Relaxed structures from a DFT study of a free-standing (011) film of 6 cation layers cut from monoclinic (P21/c) Hf0.5Zr0.5O2; Hf and Zr in alternate planes, bare

They can include metastable forms, forms that only their symmetry keeps from distorting, and reference structures, such as a clean host or a free molecule. Many lattices were held, and may come from another functional. Learned potentials proposed many of the starting structures, and made any amorphous part.

A film (6 Hf, 24 O and 6 Zr atoms), relaxed in r2SCAN+rVV10:
36
Lattice="5.1073 0 0 0.8419 7.3607 0 0 0 23.7" pbc="T T F"
O 3.426 0.096 6.994
O 0.8 2.787 7.156
O 1.638 6.337 7.287
Zr 2.127 4.329 7.533
Hf 1.771 0.893 7.642
O 4.044 4.786 7.988
O 2.966 2.499 8.263
Zr 5.041 6.54 8.599
O 0.169 1.039 9.086
Hf 4.707 3.049 9.068
O 1.148 4.596 9.236
O 3.303 7.354 9.376
O 3.524 3.765 10.636
O 5.727 6.481 10.845
Zr 1.305 0.633 10.978
O 0.711 2.708 10.952
Hf 1.77 4.649 11.296
O 3.117 1.196 11.792
O 2.912 6.203 11.924
Zr 4.221 2.788 12.415
O 5.294 4.751 12.759
Hf 4.694 6.795 12.755
O 0.285 0.936 12.905
O 2.456 3.66 13.044
O 2.692 0.089 14.337
O 4.86 2.822 14.481
O 5.832 6.417 14.637
Zr 1.301 4.397 14.654
Hf 0.957 0.9 15.085
O 3.062 4.908 15.427
O 1.978 2.607 15.702
Zr 4.233 6.555 16.123
Hf 3.881 3.095 16.156
O 4.397 1.126 16.433
O 5.198 4.609 16.587
O 2.562 7.31 16.706
